Relaxed structures from a DFT study of these cases:
- tetrakis(dimethylamido)hafnium adsorbed on a full inhibitor layer of acetylacetone (enol) (bound by Hacac + OH* → C5H7O2* + H2O; 3.6 per nm²) on amorphous Al2O3 with 7.2 OH per nm²
- the reaction [C5H7O2]* + Hf(NMe2)4 → NMe2* + [C5H7O2]Hf(NMe2)3* (Hf(NMe2)4 = tetrakis(dimethylamido)hafnium) at a full inhibitor layer of acetylacetone (enol) (bound by Hacac + OH* → C5H7O2* + H2O; 3.6 per nm²) on amorphous Al2O3 with 7.2 OH per nm²
- the reaction O-H* + Hf(NMe2)4 → O-Hf(NMe2)3* + HNMe2 (Hf(NMe2)4 = tetrakis(dimethylamido)hafnium) at a full inhibitor layer of acetylacetone (enol) (bound by Hacac + OH* → C5H7O2* + H2O; 3.6 per nm²) on amorphous Al2O3 with 7.2 OH per nm²
- tetrakis(dimethylamido)hafnium adsorbed on a full inhibitor layer of acetylacetone (enol) (bound by Hacac + OH* → C5H7O2* + H2O; 3.6 per nm²), less one molecule per cell, on amorphous Al2O3 with 7.2 OH per nm²
- the reaction O-H* + Hf(NMe2)4 → O-Hf(NMe2)3* + HNMe2 (Hf(NMe2)4 = tetrakis(dimethylamido)hafnium) at a full inhibitor layer of acetylacetone (enol) (bound by Hacac + OH* → C5H7O2* + H2O; 3.6 per nm²), less one molecule per cell, on amorphous Al2O3 with 7.2 OH per nm²
- the reaction [C5H7O2]* + Hf(NMe2)4 → NMe2* + [C5H7O2]Hf(NMe2)3* (Hf(NMe2)4 = tetrakis(dimethylamido)hafnium) at a full inhibitor layer of acetylacetone (enol) (bound by Hacac + OH* → C5H7O2* + H2O; 3.6 per nm²), less one molecule per cell, on amorphous Al2O3 with 7.2 OH per nm²

They can include metastable forms and reference structures, such as a clean host or a free molecule. Learned potentials proposed many of the starting structures, and made any amorphous part.

A slab (Al36C23H56HfN4O64), relaxed in r2SCAN+rVV10 with the first 52 atoms held:
184
Lattice="10.3634 0 0 -0.0736 10.699 0 0 0 32.5" pbc="T T F"
H 0.559 4.656 6
H 9.607 0.713 6.199
H 5.632 10.403 6.731
O 0.467 5.129 6.829
O 9.748 10.666 6.761
H 9.216 6.821 7.071
O 5.081 10.394 7.52
H 5.85 3.325 7.611
H 1.074 0.032 7.696
O 8.667 6.339 7.703
O 9.895 2.857 7.856
O 7.309 9.059 7.923
O 7.394 1.112 8.008
O 5.21 2.731 8.013
O 2.407 3.369 8.13
Al 9.449 4.684 8.081
Al 1.776 5.05 8.104
O 2.843 6.349 8.106
Al 8.641 10.293 8.097
O 1.708 0.529 8.281
Al 1.059 2.227 8.485
Al 5.694 1.061 8.626
O 7.882 4.029 8.639
O 9.609 8.793 8.656
Al 8.473 2.212 8.85
Al 5.698 9.097 8.78
Al 8.071 7.672 8.858
O 3.776 9.044 9.201
Al 3.864 3.176 9.336
O 0.419 4.942 9.326
O 9.387 0.712 9.424
Al 3.141 7.388 9.432
O 4.031 1.361 9.509
O 6.329 7.542 9.528
Al 2.936 10.63 9.5
O 5.972 10.427 9.972
Al 6.879 4.149 10.114
O 0.801 2.328 10.245
O 5.134 4.168 10.174
Al 10.305 8.272 10.16
O 1.593 7.613 10.329
O 9.011 7.104 10.36
O 7.605 2.534 10.503
O 2.728 4.054 10.619
Al 0.226 0.58 10.739
O 4.096 6.629 10.674
Al 0.954 4.024 10.781
O 1.936 10.629 10.955
O 7.274 5.504 11.122
Al 5.875 6.843 11.183
O 9.971 9.604 11.252
Al 4.009 4.947 11.604
Al 5.901 10.112 11.639
Al 8.884 5.952 11.719
O 10.015 4.57 11.907
Al 8.025 1.829 12.084
Al 2.002 7.265 12.067
O 9.709 1.262 12.219
O 6.43 8.443 12.199
O 2.5 5.652 12.549
O 4.395 10.484 12.5
O 6.832 0.624 12.557
O 5.232 5.991 12.625
O 0.263 7.398 12.607
O 4.561 3.538 12.727
Al 2.551 10.399 12.685
Al 10.099 9.103 12.895
O 2.715 8.542 13.065
O 7.735 3.167 13.193
O 2.363 1.366 13.383
O 8.607 5.916 13.591
O 0.836 10.228 13.58
Al 0.312 1.195 13.762
Al 3.535 2.567 13.808
Al 6.059 3.299 13.751
Al 9.562 4.298 13.768
Al 7.127 8.443 13.883
Al 5.41 0.215 14.003
O 0.361 2.956 13.999
O 8.883 8.519 14.018
Al 2.305 5.317 14.272
Al 5.171 6.117 14.331
Al 10.011 6.978 14.373
O 5.1 1.883 14.474
H 1.192 3.241 14.471
O 0.584 5.473 14.471
O 6.732 9.973 14.69
O 2.739 3.746 14.802
O 6.045 4.659 14.874
O 3.514 6.558 14.875
O 6.54 7.115 14.865
Al 2.892 8.316 14.926
O 4.039 9.869 14.936
O 9.333 1.028 15.045
O 1 8.051 15.128
O 8.73 4.124 15.447
Al 7.573 5.563 15.361
H 0.632 8.795 15.626
Al 7.982 0.025 15.816
H 4.19 9.87 15.896
O 7.367 1.714 16.142
Al 9.046 2.531 16.121
O 9.138 6.62 16.078
O 0.514 2.47 16.556
H 3.033 2.34 16.708
H 1.009 5.077 16.685
O 3.053 8.535 16.73
H 6.701 1.897 16.805
O 9.237 9.866 16.813
H 1.365 6.787 16.913
H 2.549 0.683 17.091
O 6.879 5.664 17.143
C 9.684 6.157 17.182
H 3.209 7.713 17.199
O 6.649 10.167 17.214
C 0.78 5.955 17.298
C 2.548 1.717 17.462
C 1.129 2.147 17.619
H 2.995 4.833 17.577
H 0.965 8.824 17.851
O 8.731 2.646 18.007
H 4.529 5.627 17.954
C 9.243 9.378 18.005
H 4.375 3.885 18.1
C 7.534 5.64 18.223
C 3.846 4.827 18.264
H 1.037 5.727 18.33
C 8.921 5.791 18.269
C 6.822 9.471 18.257
H 3.081 1.75 18.411
H 5.29 8.063 18.385
C 0.225 9.119 18.6
C 8.092 9.132 18.742
H 4.771 9.661 18.85
C 0.502 2.135 18.872
C 5.596 8.958 18.938
C 9.497 2.361 18.991
H 0.579 10.066 19.024
H 5.111 1.208 19.185
H 9.433 5.542 19.186
H 6.273 4.443 19.45
H 0.176 8.384 19.404
C 6.794 5.4 19.498
H 2.319 6.762 19.479
H 6.027 6.163 19.631
N 3.451 4.958 19.655
H 8.178 8.615 19.687
H 1.077 1.888 19.753
H 4.007 6.993 19.934
H 2.905 0.007 20.013
H 5.779 8.689 19.979
C 3.145 6.322 20.051
C 5.13 1.573 20.224
H 5.693 2.514 20.228
H 8.187 1.311 20.271
C 8.823 2.199 20.32
H 7.46 5.412 20.359
H 8.171 3.052 20.52
H 5.716 0.851 20.814
N 3.804 1.767 20.783
H 0.613 5.048 20.781
C 3.099 0.521 20.968
H 9.54 2.08 21.131
H 2.845 6.363 21.109
Hf 3.435 3.714 21.245
H 2.137 0.694 21.456
H 3.603 10.522 21.595
C 0.526 4.744 21.827
H 9.923 4.234 21.946
H 5.109 6.278 22.043
N 1.632 3.886 22.192
H 0.483 5.654 22.448
N 4.933 4.245 22.547
H 6.594 5.55 22.669
C 5.496 5.557 22.767
H 5.072 2.286 23.302
H 6.579 3.213 23.391
C 5.483 3.283 23.482
C 1.511 3.408 23.555
H 0.612 2.788 23.688
H 2.374 2.791 23.829
H 5.27 5.94 23.775
H 1.452 4.232 24.283
H 5.264 3.552 24.527

A slab (Al36C15H32O64), relaxed in r2SCAN+rVV10 with the first 52 atoms held:
147
Lattice="10.3634 0 0 -0.0736 10.699 0 0 0 30" pbc="T T F"
H 0.559 4.656 6
H 9.607 0.713 6.199
H 5.632 10.403 6.731
O 0.467 5.129 6.829
O 9.748 10.666 6.761
H 9.216 6.821 7.071
O 5.081 10.394 7.52
H 5.85 3.325 7.611
H 1.074 0.032 7.696
O 8.667 6.339 7.703
O 9.895 2.857 7.856
O 7.309 9.059 7.923
O 7.394 1.112 8.008
O 5.21 2.731 8.013
O 2.407 3.369 8.13
Al 9.449 4.684 8.081
Al 1.776 5.05 8.104
O 2.843 6.349 8.106
Al 8.641 10.293 8.097
O 1.708 0.529 8.281
Al 1.059 2.227 8.485
Al 5.694 1.061 8.626
O 7.882 4.029 8.639
O 9.609 8.793 8.656
Al 8.473 2.212 8.85
Al 5.698 9.097 8.78
Al 8.071 7.672 8.858
O 3.776 9.044 9.201
Al 3.864 3.176 9.336
O 0.419 4.942 9.326
O 9.387 0.712 9.424
Al 3.141 7.388 9.432
O 4.031 1.361 9.509
O 6.329 7.542 9.528
Al 2.936 10.63 9.5
O 5.972 10.427 9.972
Al 6.879 4.149 10.114
O 0.801 2.328 10.245
O 5.134 4.168 10.174
Al 10.305 8.272 10.16
O 1.593 7.613 10.329
O 9.011 7.104 10.36
O 7.605 2.534 10.503
O 2.728 4.054 10.619
Al 0.226 0.58 10.739
O 4.096 6.629 10.674
Al 0.954 4.024 10.781
O 1.936 10.629 10.955
O 7.274 5.504 11.122
Al 5.875 6.843 11.183
O 9.971 9.604 11.252
Al 4.009 4.947 11.604
Al 5.9 10.114 11.639
Al 8.884 5.951 11.721
O 10.024 4.573 11.916
Al 8.028 1.83 12.084
Al 2.003 7.263 12.069
O 9.713 1.264 12.224
O 6.43 8.445 12.193
O 4.392 10.483 12.499
O 6.833 0.624 12.557
O 2.496 5.649 12.552
O 5.228 5.988 12.619
O 0.266 7.398 12.614
O 4.556 3.533 12.721
Al 2.547 10.396 12.686
Al 10.098 9.103 12.894
O 2.716 8.54 13.068
O 7.735 3.164 13.189
O 2.355 1.367 13.38
O 8.615 5.921 13.593
O 0.836 10.225 13.579
Al 6.058 3.29 13.741
Al 0.319 1.194 13.767
Al 3.53 2.566 13.805
Al 9.581 4.311 13.779
Al 7.127 8.449 13.877
Al 5.394 0.212 14.006
O 0.358 2.953 14.033
O 8.882 8.524 14.017
Al 2.305 5.318 14.279
Al 5.17 6.113 14.324
Al 10.014 6.988 14.387
O 5.091 1.881 14.47
H 1.203 3.24 14.488
O 0.589 5.484 14.497
O 6.717 9.972 14.69
O 2.732 3.742 14.798
O 6.537 7.116 14.839
O 6.047 4.655 14.85
O 3.516 6.555 14.871
Al 2.895 8.313 14.933
O 4.017 9.882 14.942
O 9.353 1.019 15.071
O 1.002 8.065 15.14
Al 7.571 5.565 15.331
O 8.738 4.142 15.443
H 0.633 8.816 15.625
Al 7.947 0.055 15.808
H 4.176 9.879 15.9
O 7.361 1.766 16.067
Al 9.055 2.546 16.108
O 9.118 6.635 16.086
O 0.513 2.505 16.61
H 6.661 1.971 16.689
O 3.082 8.495 16.74
O 9.127 9.835 16.83
H 0.991 5.162 16.861
H 3.031 2.786 16.954
H 1.289 6.89 16.976
O 6.821 5.691 17.076
H 2.731 1.071 17.175
C 9.616 6.237 17.235
H 3.314 7.66 17.151
O 6.568 10.315 17.208
C 0.718 6.072 17.408
C 2.579 2.057 17.631
C 1.111 2.316 17.713
H 0.805 8.816 17.933
O 8.68 2.685 17.979
C 9.12 9.478 18.066
C 7.408 5.768 18.188
C 8.795 5.932 18.305
C 6.717 9.793 18.351
H 0.964 5.94 18.461
H 3.058 2.07 18.609
H 4.693 9.187 18.557
C 0.097 9.202 18.667
C 7.969 9.399 18.844
C 0.437 2.33 18.944
C 9.422 2.521 19.004
H 0.501 10.16 19.014
C 5.474 9.643 19.174
H 9.26 5.76 19.266
H 6.026 4.683 19.382
C 6.542 5.645 19.404
H 5.773 6.42 19.358
H 5.11 10.638 19.449
H 0.029 8.532 19.524
H 0.993 2.177 19.858
H 8.047 9.018 19.853
H 5.64 9.065 20.081
H 8.027 1.661 20.347
C 8.709 2.515 20.323
H 7.103 5.747 20.331
H 8.099 3.416 20.409
H 9.394 2.451 21.166

A slab (Al36C15H32O64), relaxed in r2SCAN+rVV10 with the first 52 atoms held:
147
Lattice="10.3634 0 0 -0.0736 10.699 0 0 0 30" pbc="T T F"
H 0.559 4.656 6
H 9.607 0.713 6.199
H 5.632 10.403 6.731
O 0.467 5.129 6.829
O 9.748 10.666 6.761
H 9.216 6.821 7.071
O 5.081 10.394 7.52
H 5.85 3.325 7.611
H 1.074 0.032 7.696
O 8.667 6.339 7.703
O 9.895 2.857 7.856
O 7.309 9.059 7.923
O 7.394 1.112 8.008
O 5.21 2.731 8.013
O 2.407 3.369 8.13
Al 9.449 4.684 8.081
Al 1.776 5.05 8.104
O 2.843 6.349 8.106
Al 8.641 10.293 8.097
O 1.708 0.529 8.281
Al 1.059 2.227 8.485
Al 5.694 1.061 8.626
O 7.882 4.029 8.639
O 9.609 8.793 8.656
Al 8.473 2.212 8.85
Al 5.698 9.097 8.78
Al 8.071 7.672 8.858
O 3.776 9.044 9.201
Al 3.864 3.176 9.336
O 0.419 4.942 9.326
O 9.387 0.712 9.424
Al 3.141 7.388 9.432
O 4.031 1.361 9.509
O 6.329 7.542 9.528
Al 2.936 10.63 9.5
O 5.972 10.427 9.972
Al 6.879 4.149 10.114
O 0.801 2.328 10.245
O 5.134 4.168 10.174
Al 10.305 8.272 10.16
O 1.593 7.613 10.329
O 9.011 7.104 10.36
O 7.605 2.534 10.503
O 2.728 4.054 10.619
Al 0.226 0.58 10.739
O 4.096 6.629 10.674
Al 0.954 4.024 10.781
O 1.936 10.629 10.955
O 7.274 5.504 11.122
Al 5.875 6.843 11.183
O 9.971 9.604 11.252
Al 4.009 4.947 11.604
Al 5.901 10.113 11.638
Al 8.883 5.951 11.721
O 10.026 4.575 11.917
Al 8.028 1.829 12.084
Al 2.005 7.265 12.07
O 9.714 1.264 12.225
O 6.43 8.446 12.195
O 4.392 10.485 12.499
O 6.836 0.621 12.558
O 2.498 5.65 12.553
O 5.229 5.988 12.619
O 0.27 7.401 12.617
O 4.555 3.533 12.722
Al 2.548 10.395 12.686
Al 10.098 9.105 12.893
O 2.721 8.54 13.069
O 7.732 3.162 13.188
O 2.353 1.368 13.381
O 8.618 5.923 13.592
O 0.838 10.225 13.578
Al 6.058 3.289 13.74
Al 0.326 1.196 13.765
Al 3.53 2.567 13.806
Al 9.591 4.317 13.779
Al 7.129 8.451 13.878
Al 5.399 0.214 14.004
O 0.363 2.957 14.032
O 8.885 8.526 14.019
Al 2.31 5.319 14.28
Al 5.173 6.114 14.323
Al 10.02 6.993 14.39
O 5.09 1.881 14.471
H 1.207 3.242 14.488
O 0.594 5.489 14.5
O 6.719 9.973 14.696
O 2.734 3.743 14.8
O 6.049 4.656 14.848
O 6.54 7.117 14.84
O 3.519 6.556 14.873
Al 2.9 8.314 14.933
O 4.02 9.883 14.942
O 9.364 1.02 15.074
O 1.006 8.069 15.143
Al 7.575 5.566 15.326
O 8.744 4.144 15.439
H 0.637 8.831 15.611
Al 7.952 0.06 15.808
H 4.182 9.88 15.9
O 7.364 1.772 16.054
Al 9.06 2.549 16.101
O 9.123 6.635 16.088
O 0.519 2.52 16.606
H 6.66 1.98 16.67
O 3.091 8.496 16.741
O 9.132 9.834 16.825
H 3.031 2.76 16.947
H 0.999 5.15 16.873
H 1.292 6.881 16.96
H 2.729 1.04 17.128
O 6.828 5.684 17.073
C 9.622 6.228 17.233
H 3.305 7.659 17.154
O 6.578 10.333 17.217
C 0.725 6.068 17.406
C 2.58 2.015 17.608
C 1.112 2.273 17.699
H 0.812 8.809 17.905
O 8.688 2.67 17.974
C 9.122 9.451 18.052
C 7.416 5.746 18.184
C 8.803 5.909 18.301
C 6.722 9.781 18.346
H 0.973 5.952 18.46
H 4.705 9.158 18.542
H 3.063 2.002 18.584
C 0.096 9.155 18.65
C 7.97 9.364 18.829
C 0.433 2.228 18.926
C 9.423 2.449 18.993
H 0.491 10.098 19.045
C 5.479 9.617 19.164
H 9.27 5.732 19.26
H 5.738 6.323 19.331
H 6.1 4.606 19.402
C 6.553 5.6 19.401
H 5.104 10.606 19.444
H 0.026 8.445 19.474
H 0.985 2.029 19.834
H 8.047 8.958 19.828
H 5.647 9.033 20.068
H 7.874 1.74 20.26
C 8.714 2.437 20.313
H 7.103 5.756 20.327
H 8.3 3.43 20.506
H 9.37 2.156 21.135

A slab (Al36C15H32O64), relaxed in r2SCAN+rVV10 with the first 52 atoms held:
147
Lattice="10.3634 0 0 -0.0736 10.699 0 0 0 30" pbc="T T F"
H 0.559 4.656 6
H 9.607 0.713 6.199
H 5.632 10.403 6.731
O 0.467 5.129 6.829
O 9.748 10.666 6.761
H 9.216 6.821 7.071
O 5.081 10.394 7.52
H 5.85 3.325 7.611
H 1.074 0.032 7.696
O 8.667 6.339 7.703
O 9.895 2.857 7.856
O 7.309 9.059 7.923
O 7.394 1.112 8.008
O 5.21 2.731 8.013
O 2.407 3.369 8.13
Al 9.449 4.684 8.081
Al 1.776 5.05 8.104
O 2.843 6.349 8.106
Al 8.641 10.293 8.097
O 1.708 0.529 8.281
Al 1.059 2.227 8.485
Al 5.694 1.061 8.626
O 7.882 4.029 8.639
O 9.609 8.793 8.656
Al 8.473 2.212 8.85
Al 5.698 9.097 8.78
Al 8.071 7.672 8.858
O 3.776 9.044 9.201
Al 3.864 3.176 9.336
O 0.419 4.942 9.326
O 9.387 0.712 9.424
Al 3.141 7.388 9.432
O 4.031 1.361 9.509
O 6.329 7.542 9.528
Al 2.936 10.63 9.5
O 5.972 10.427 9.972
Al 6.879 4.149 10.114
O 0.801 2.328 10.245
O 5.134 4.168 10.174
Al 10.305 8.272 10.16
O 1.593 7.613 10.329
O 9.011 7.104 10.36
O 7.605 2.534 10.503
O 2.728 4.054 10.619
Al 0.226 0.58 10.739
O 4.096 6.629 10.674
Al 0.954 4.024 10.781
O 1.936 10.629 10.955
O 7.274 5.504 11.122
Al 5.875 6.843 11.183
O 9.971 9.604 11.252
Al 4.009 4.947 11.604
Al 5.901 10.114 11.639
Al 8.884 5.951 11.721
O 10.025 4.574 11.918
Al 8.028 1.829 12.083
Al 2.003 7.264 12.069
O 9.714 1.264 12.226
O 6.43 8.445 12.194
O 4.392 10.483 12.498
O 6.834 0.623 12.558
O 2.496 5.649 12.552
O 5.228 5.988 12.619
O 0.267 7.399 12.615
O 4.556 3.533 12.722
Al 2.547 10.395 12.686
Al 10.097 9.103 12.894
O 2.718 8.539 13.068
O 7.734 3.164 13.189
O 2.353 1.367 13.379
O 8.616 5.922 13.593
O 0.837 10.224 13.579
Al 6.058 3.288 13.742
Al 0.321 1.194 13.767
Al 3.529 2.566 13.804
Al 9.585 4.313 13.779
Al 7.127 8.449 13.878
Al 5.393 0.212 14.005
O 0.358 2.954 14.036
O 8.882 8.524 14.018
Al 2.307 5.319 14.279
Al 5.17 6.112 14.323
Al 10.014 6.99 14.389
O 5.088 1.88 14.47
H 1.204 3.241 14.49
O 0.591 5.486 14.5
O 6.715 9.971 14.692
O 2.73 3.742 14.798
O 6.537 7.115 14.84
O 6.047 4.654 14.851
O 3.517 6.555 14.873
Al 2.895 8.313 14.933
O 4.014 9.883 14.941
O 9.361 1.017 15.077
O 1.003 8.066 15.143
Al 7.572 5.565 15.331
O 8.741 4.144 15.443
H 0.635 8.827 15.614
Al 7.945 0.06 15.806
H 4.171 9.883 15.9
O 7.359 1.774 16.046
Al 9.057 2.547 16.104
O 9.117 6.637 16.089
O 0.514 2.519 16.614
H 6.656 1.983 16.662
O 3.083 8.495 16.741
O 9.118 9.829 16.828
H 0.992 5.173 16.855
H 3.027 2.844 16.969
H 1.286 6.9 16.987
O 6.822 5.687 17.076
H 2.752 1.125 17.183
C 9.614 6.239 17.237
H 3.323 7.663 17.151
O 6.565 10.339 17.209
C 0.717 6.077 17.412
C 2.583 2.106 17.643
C 1.11 2.342 17.719
H 0.795 8.822 17.919
O 8.673 2.664 17.973
C 9.107 9.471 18.062
C 7.407 5.764 18.188
C 8.794 5.932 18.307
C 6.709 9.82 18.353
H 0.961 5.936 18.463
H 3.057 2.123 18.623
H 4.682 9.231 18.569
C 0.079 9.17 18.663
C 7.956 9.409 18.843
C 0.432 2.349 18.947
C 9.414 2.516 19.001
H 0.477 10.109 19.064
C 5.467 9.689 19.179
H 9.258 5.761 19.268
H 6.012 4.686 19.377
C 6.541 5.642 19.404
H 5.782 6.427 19.365
H 5.112 10.69 19.442
H 0.003 8.458 19.484
H 0.987 2.211 19.864
H 8.032 9.023 19.851
H 5.629 9.119 20.093
H 8.043 1.624 20.346
C 8.696 2.501 20.317
H 7.105 5.731 20.331
H 8.055 3.381 20.389
H 9.378 2.469 21.165

A slab (Al36C23H56HfN4O64), relaxed in r2SCAN+rVV10 with the first 52 atoms held:
184
Lattice="10.3634 0 0 -0.0736 10.699 0 0 0 32.5" pbc="T T F"
H 0.559 4.656 6
H 9.607 0.713 6.199
H 5.632 10.403 6.731
O 0.467 5.129 6.829
O 9.748 10.666 6.761
H 9.216 6.821 7.071
O 5.081 10.394 7.52
H 5.85 3.325 7.611
H 1.074 0.032 7.696
O 8.667 6.339 7.703
O 9.895 2.857 7.856
O 7.309 9.059 7.923
O 7.394 1.112 8.008
O 5.21 2.731 8.013
O 2.407 3.369 8.13
Al 9.449 4.684 8.081
Al 1.776 5.05 8.104
O 2.843 6.349 8.106
Al 8.641 10.293 8.097
O 1.708 0.529 8.281
Al 1.059 2.227 8.485
Al 5.694 1.061 8.626
O 7.882 4.029 8.639
O 9.609 8.793 8.656
Al 8.473 2.212 8.85
Al 5.698 9.097 8.78
Al 8.071 7.672 8.858
O 3.776 9.044 9.201
Al 3.864 3.176 9.336
O 0.419 4.942 9.326
O 9.387 0.712 9.424
Al 3.141 7.388 9.432
O 4.031 1.361 9.509
O 6.329 7.542 9.528
Al 2.936 10.63 9.5
O 5.972 10.427 9.972
Al 6.879 4.149 10.114
O 0.801 2.328 10.245
O 5.134 4.168 10.174
Al 10.305 8.272 10.16
O 1.593 7.613 10.329
O 9.011 7.104 10.36
O 7.605 2.534 10.503
O 2.728 4.054 10.619
Al 0.226 0.58 10.739
O 4.096 6.629 10.674
Al 0.954 4.024 10.781
O 1.936 10.629 10.955
O 7.274 5.504 11.122
Al 5.875 6.843 11.183
O 9.971 9.604 11.252
Al 4.009 4.947 11.604
Al 5.906 10.109 11.646
Al 8.885 5.958 11.718
O 10.024 4.576 11.909
Al 8.033 1.82 12.072
Al 1.992 7.28 12.08
O 9.713 1.248 12.246
O 6.426 8.434 12.215
O 2.498 5.665 12.54
O 4.393 10.454 12.517
O 6.84 0.623 12.551
O 5.221 5.989 12.623
O 0.242 7.389 12.599
O 4.574 3.5 12.674
Al 2.539 10.362 12.699
Al 10.079 9.095 12.892
O 2.697 8.53 13.114
O 7.743 3.166 13.161
O 2.365 1.332 13.403
O 8.594 5.916 13.578
O 0.822 10.209 13.576
Al 6.064 3.273 13.695
Al 9.586 4.297 13.748
Al 0.337 1.175 13.789
Al 3.541 2.552 13.762
Al 7.113 8.43 13.91
Al 5.361 0.183 14.034
O 0.371 2.939 13.999
O 8.864 8.513 14.016
Al 2.294 5.338 14.256
Al 5.147 6.111 14.324
H 1.217 3.242 14.443
Al 9.974 6.981 14.376
O 5.095 1.872 14.462
O 0.58 5.494 14.489
O 2.748 3.757 14.705
O 6.724 9.979 14.688
O 6.025 4.637 14.809
O 3.499 6.568 14.91
O 6.508 7.1 14.907
O 4.004 9.847 14.991
O 0.94 8.067 15.119
Al 2.83 8.318 15.055
O 9.476 0.991 15.226
Al 7.575 5.495 15.312
O 8.779 4.135 15.387
H 0.57 8.807 15.617
Al 7.857 0.177 15.813
H 4.083 10.02 15.942
O 7.448 1.927 15.968
Al 9.193 2.597 16.137
O 9.021 6.628 16.077
H 6.636 2.262 16.351
O 0.613 3.013 16.578
H 1.172 5.999 16.618
H 3.186 2.911 16.943
O 2.876 8.526 16.863
H 1.503 10.256 16.868
O 6.163 0.046 16.994
H 5.082 7.972 17.042
O 6.955 5.178 17.072
O 8.581 9.895 17.135
H 2.796 4.573 17.153
C 9.572 6.29 17.218
H 2.231 1.135 17.256
H 4.945 5.565 17.33
H 0.933 7.556 17.348
C 0.643 6.51 17.422
C 2.666 3.594 17.609
H 3.414 6.405 17.567
C 1.639 0.305 17.654
C 1.209 3.272 17.667
H 0.628 0.678 17.847
H 7.148 7.656 17.821
H 5.229 2.251 17.997
O 8.891 2.474 18.012
C 4.426 6.286 17.958
N 5.045 7.617 17.992
C 6.313 0.462 18.185
C 7.603 5.169 18.156
C 8.883 5.702 18.263
H 0.939 6.119 18.384
C 8.39 10.039 18.406
H 3.115 3.583 18.602
C 6.379 7.718 18.587
H 4.285 0.925 18.653
C 5.268 1.403 18.689
N 2.152 10.425 18.848
C 0.571 3.213 18.906
Hf 3.15 8.639 18.855
C 7.419 0.08 18.951
C 9.644 2.729 19.019
H 4.378 5.896 18.974
H 0.017 9.494 19.015
H 6.977 3.43 19.132
H 6.444 8.665 19.109
H 9.425 5.565 19.187
H 9.166 8.241 19.172
C 6.957 4.5 19.326
H 6.527 6.935 19.322
C 9.339 9.316 19.294
H 5.914 4.79 19.406
H 2.45 5.411 19.572
H 5.469 1.772 19.691
H 1.137 3.405 19.804
H 2.534 1.546 19.905
H 7.417 0.267 20.013
C 2.036 0.568 20.004
N 2.02 7.4 20.117
H 0.971 0.778 20.168
H 7.473 4.711 20.261
H 9.183 9.567 20.342
H 8.053 2.375 20.446
C 9.135 2.424 20.401
C 2.058 5.992 20.404
N 4.401 9.174 20.525
H 1.049 5.597 20.624
H 9.521 1.449 20.71
H 4.62 7.065 20.691
H 2.425 0.093 20.901
H 4.474 0.538 20.938
H 9.51 3.158 21.116
H 1.269 9.127 21.077
C 4.847 7.988 21.232
C 1.387 8.059 21.245
H 2.674 5.761 21.294
H 0.379 7.646 21.428
H 5.938 7.994 21.414
C 4.749 10.298 21.352
H 5.841 10.384 21.512
H 1.96 7.926 22.178
H 4.365 7.896 22.22
H 4.31 10.206 22.363
